Relaxed structures from a DFT study of an adlayer of atomic H on Mo(111)

They can include metastable forms and reference structures, such as a clean host or a free molecule. Learned potentials proposed many of the starting structures, and made any amorphous part.

A slab (H28Mo84), relaxed in rev-vdW-DF2 with the first 42 atoms held:
112
Lattice="11.7814 0 0 -5.8907 10.203 0 0 0 25" pbc="T T F"
Mo 9.257 0.486 6
Mo 1.683 1.943 6
Mo 5.891 3.401 6
Mo -1.683 4.859 6
Mo 2.525 6.316 6
Mo 6.732 7.774 6
Mo -0.841 9.231 6
Mo 6.732 0.972 6.909
Mo -0.841 2.429 6.909
Mo 3.366 3.887 6.909
Mo 7.574 5.344 6.909
Mo 0 6.802 6.909
Mo 4.208 8.26 6.909
Mo -3.366 9.717 6.909
Mo 0 0 7.818
Mo 4.208 1.458 7.818
Mo 8.415 2.915 7.818
Mo 0.842 4.373 7.818
Mo 5.049 5.83 7.818
Mo -2.525 7.288 7.818
Mo 1.683 8.745 7.818
Mo 9.257 0.486 8.727
Mo 1.683 1.943 8.727
Mo 5.891 3.401 8.727
Mo -1.683 4.859 8.727
Mo 2.525 6.316 8.727
Mo 6.732 7.774 8.727
Mo -0.841 9.231 8.727
Mo 6.732 0.972 9.636
Mo -0.841 2.429 9.636
Mo 3.366 3.887 9.636
Mo 7.574 5.344 9.636
Mo 0 6.802 9.636
Mo 4.208 8.26 9.636
Mo -3.366 9.717 9.636
Mo 0 0 10.545
Mo 4.208 1.458 10.545
Mo 8.415 2.915 10.545
Mo 0.842 4.373 10.545
Mo 5.049 5.83 10.545
Mo -2.525 7.288 10.545
Mo 1.683 8.745 10.545
Mo 9.247 0.48 11.455
Mo 1.68 1.946 11.469
Mo 5.889 3.388 11.461
Mo -1.672 4.865 11.478
Mo 2.512 6.315 11.481
Mo 6.737 7.778 11.457
Mo -0.847 9.233 11.487
Mo 4.202 8.258 12.349
Mo 6.718 0.968 12.37
Mo -0.854 2.436 12.367
Mo 3.357 3.881 12.351
Mo 7.582 5.354 12.35
Mo -0.011 6.807 12.406
Mo -3.369 9.709 12.384
Mo 5.061 5.829 13.247
Mo 4.198 1.459 13.339
Mo 8.419 2.919 13.274
Mo 0.835 4.371 13.338
Mo -2.533 7.281 13.301
Mo 1.678 8.741 13.331
Mo 5.891 10.194 13.267
Mo 9.234 0.518 14.092
Mo 1.637 1.904 14.122
Mo 5.885 3.409 14.101
Mo 6.706 7.789 14.102
Mo -1.696 4.866 14.156
Mo 2.571 6.307 14.164
Mo -0.872 9.212 14.181
Mo 3.391 3.896 15.122
Mo 4.23 8.253 15.146
Mo 6.749 0.993 15.221
Mo -0.834 2.413 15.191
Mo 7.531 5.374 15.175
Mo 0.062 6.776 15.307
Mo -3.381 9.73 15.274
H 5.232 0.012 15.839
Mo 4.098 1.508 15.834
Mo 0.888 4.312 15.817
H -4.939 8.721 15.834
Mo 1.711 8.757 15.818
Mo 11.596 0.032 15.909
H 1.424 1.021 15.874
H 8.513 1.041 15.875
Mo 8.34 2.978 15.917
H -1.804 3.877 15.891
H 6.233 4.251 15.931
H -1.518 5.809 15.896
Mo -2.636 7.304 15.932
H -1.012 8.244 15.924
H 2.504 5.339 15.956
Mo 5.103 5.82 15.975
H 2.888 7.243 15.979
H 2.764 2.836 16.494
H 7.351 6.615 16.515
H 6.675 2.205 16.602
H 4.035 9.424 16.555
H 10.625 1.371 16.706
H 4.424 4.288 16.677
H 5.028 7.487 16.701
H -0.082 3.077 16.784
H 8.224 4.62 16.751
H 1.003 10.18 16.801
H 3.13 0.319 16.877
H 0.329 5.754 16.858
H 0.732 7.586 16.866
H -3.27 8.718 16.88
H 9.012 2.736 17.501
H -2.003 7.043 17.533
H -5.475 10.055 17.535
H 5.103 5.709 17.707

A slab (H28Mo84), relaxed in rev-vdW-DF2 with the first 42 atoms held:
112
Lattice="11.7814 0 0 -5.8907 10.203 0 0 0 25" pbc="T T F"
Mo 9.257 0.486 6
Mo 1.683 1.943 6
Mo 5.891 3.401 6
Mo -1.683 4.859 6
Mo 2.525 6.316 6
Mo 6.732 7.774 6
Mo -0.841 9.231 6
Mo 6.732 0.972 6.909
Mo -0.841 2.429 6.909
Mo 3.366 3.887 6.909
Mo 7.574 5.344 6.909
Mo 0 6.802 6.909
Mo 4.208 8.26 6.909
Mo -3.366 9.717 6.909
Mo 0 0 7.818
Mo 4.208 1.458 7.818
Mo 8.415 2.915 7.818
Mo 0.842 4.373 7.818
Mo 5.049 5.83 7.818
Mo -2.525 7.288 7.818
Mo 1.683 8.745 7.818
Mo 9.257 0.486 8.727
Mo 1.683 1.943 8.727
Mo 5.891 3.401 8.727
Mo -1.683 4.859 8.727
Mo 2.525 6.316 8.727
Mo 6.732 7.774 8.727
Mo -0.841 9.231 8.727
Mo 6.732 0.972 9.636
Mo -0.841 2.429 9.636
Mo 3.366 3.887 9.636
Mo 7.574 5.344 9.636
Mo 0 6.802 9.636
Mo 4.208 8.26 9.636
Mo -3.366 9.717 9.636
Mo 0 0 10.545
Mo 4.208 1.458 10.545
Mo 8.415 2.915 10.545
Mo 0.842 4.373 10.545
Mo 5.049 5.83 10.545
Mo -2.525 7.288 10.545
Mo 1.683 8.745 10.545
Mo 9.252 0.479 11.47
Mo 1.695 1.947 11.462
Mo 5.89 3.386 11.478
Mo -1.691 4.866 11.475
Mo 2.523 6.321 11.476
Mo 6.731 7.766 11.47
Mo -0.852 9.235 11.463
Mo 6.73 0.96 12.368
Mo -0.844 2.42 12.358
Mo 3.364 3.891 12.357
Mo 7.565 5.334 12.373
Mo -0.003 6.808 12.368
Mo 4.203 8.252 12.38
Mo -3.381 9.711 12.357
Mo 0.002 0.003 13.268
Mo 4.206 1.456 13.334
Mo 8.422 2.911 13.308
Mo 0.834 4.369 13.265
Mo 5.035 5.825 13.277
Mo -2.517 7.293 13.32
Mo 1.685 8.747 13.289
Mo 9.257 0.452 14.141
Mo 1.669 1.951 14.086
Mo 5.908 3.394 14.141
Mo -1.66 4.833 14.135
Mo 6.698 7.788 14.148
Mo -0.861 9.249 14.128
Mo 2.518 6.33 14.167
Mo 7.579 5.356 15.108
Mo 6.749 0.969 15.184
Mo -0.857 2.42 15.169
Mo 3.335 3.863 15.155
Mo 0.019 6.794 15.165
Mo 4.265 8.237 15.239
Mo -3.408 9.723 15.16
Mo 4.114 1.468 15.829
H -1.444 5.753 15.846
Mo -2.592 7.284 15.833
H -1.744 9.075 15.847
Mo 0.023 0.017 15.905
H 0.756 1.799 15.931
H 5.78 2.421 15.901
Mo 8.472 2.796 15.869
Mo 5.061 5.724 15.932
H 6.578 6.847 15.88
H 2.691 7.318 15.886
Mo 1.513 8.772 15.928
H 3.206 9.697 15.902
Mo 0.856 4.337 15.967
H 6.341 4.317 16.037
H 2.503 5.337 15.981
H 9.893 1.704 16.541
H 2.261 3.146 16.501
H -3.803 8.568 16.584
H 0.312 10.107 16.6
H 2.653 0.624 16.656
H -0.666 3.526 16.663
H 4.281 4.214 16.735
H 0.053 7.867 16.686
H 7.721 1.376 16.761
H 0.428 5.872 16.794
H 8.316 5.934 16.756
H 4.392 7.169 16.818
H 5.126 8.831 16.794
H 8.456 4.09 17.41
H 5.712 5.699 17.539
H 0.283 0.507 17.564
H 2.124 8.688 17.559
H 1.122 4.49 17.667
H 8.54 3.369 17.776

A slab (H28Mo84), relaxed in rev-vdW-DF2 with the first 42 atoms held:
112
Lattice="11.7814 0 0 -5.8907 10.203 0 0 0 25" pbc="T T F"
Mo 9.257 0.486 6
Mo 1.683 1.943 6
Mo 5.891 3.401 6
Mo -1.683 4.859 6
Mo 2.525 6.316 6
Mo 6.732 7.774 6
Mo -0.841 9.231 6
Mo 6.732 0.972 6.909
Mo -0.841 2.429 6.909
Mo 3.366 3.887 6.909
Mo 7.574 5.344 6.909
Mo 0 6.802 6.909
Mo 4.208 8.26 6.909
Mo -3.366 9.717 6.909
Mo 0 0 7.818
Mo 4.208 1.458 7.818
Mo 8.415 2.915 7.818
Mo 0.842 4.373 7.818
Mo 5.049 5.83 7.818
Mo -2.525 7.288 7.818
Mo 1.683 8.745 7.818
Mo 9.257 0.486 8.727
Mo 1.683 1.943 8.727
Mo 5.891 3.401 8.727
Mo -1.683 4.859 8.727
Mo 2.525 6.316 8.727
Mo 6.732 7.774 8.727
Mo -0.841 9.231 8.727
Mo 6.732 0.972 9.636
Mo -0.841 2.429 9.636
Mo 3.366 3.887 9.636
Mo 7.574 5.344 9.636
Mo 0 6.802 9.636
Mo 4.208 8.26 9.636
Mo -3.366 9.717 9.636
Mo 0 0 10.545
Mo 4.208 1.458 10.545
Mo 8.415 2.915 10.545
Mo 0.842 4.373 10.545
Mo 5.049 5.83 10.545
Mo -2.525 7.288 10.545
Mo 1.683 8.745 10.545
Mo 9.249 0.474 11.478
Mo 1.676 1.952 11.455
Mo 5.892 3.399 11.466
Mo -1.676 4.867 11.485
Mo 2.514 6.311 11.475
Mo 6.735 7.766 11.474
Mo -0.847 9.229 11.456
Mo -0.862 2.421 12.347
Mo -3.367 9.709 12.339
Mo 6.722 0.974 12.37
Mo 3.382 3.894 12.359
Mo 7.571 5.337 12.396
Mo -0.007 6.813 12.376
Mo 4.197 8.262 12.371
Mo 4.209 1.459 13.274
Mo 8.401 2.903 13.276
Mo 0.844 4.378 13.332
Mo 5.051 5.819 13.284
Mo -2.514 7.29 13.334
Mo 1.668 8.754 13.288
Mo 5.892 10.19 13.3
Mo 1.698 1.912 14.057
Mo 6.721 7.787 14.128
Mo -0.865 9.279 14.136
Mo 9.229 0.465 14.172
Mo 5.889 3.389 14.15
Mo -1.694 4.856 14.171
Mo 2.516 6.355 14.168
Mo -0.803 2.387 15.063
Mo 4.233 8.281 15.137
Mo -3.422 9.726 15.137
Mo 6.71 0.965 15.221
Mo 3.346 3.846 15.167
Mo 7.587 5.333 15.222
Mo 0.035 6.801 15.217
Mo 0.87 4.265 15.822
H 6.078 4.312 15.849
Mo 0.074 0.098 15.875
Mo 4.054 1.503 15.92
H 5.688 2.41 15.944
Mo 8.444 2.869 15.92
H -1.701 3.846 15.93
H 2.451 5.389 15.856
H -1.45 5.825 15.879
Mo 5.029 5.862 15.908
H 6.582 6.898 15.866
Mo -2.582 7.335 15.851
H 2.768 7.336 15.915
Mo 1.535 8.79 15.95
H -1.74 9.177 15.872
H 9.653 1.407 16.012
H 3.23 9.663 15.976
H 2.312 0.74 16.532
H 0.211 2.593 16.606
H 2.324 3.204 16.565
H -3.771 8.605 16.616
H 0.066 7.903 16.711
H 0.404 10.098 16.681
H 7.434 1.622 16.822
H 7.83 4.311 16.824
H 4.151 4.487 16.772
H 0.407 5.831 16.774
H -3.485 6.088 16.829
H 4.638 7.458 16.785
H 5.803 5.652 17.446
H 9.115 2.81 17.516
H 5.132 9.299 17.484
H 4.445 1.929 17.573
H 2.115 8.634 17.586
H 5.57 9.862 17.854
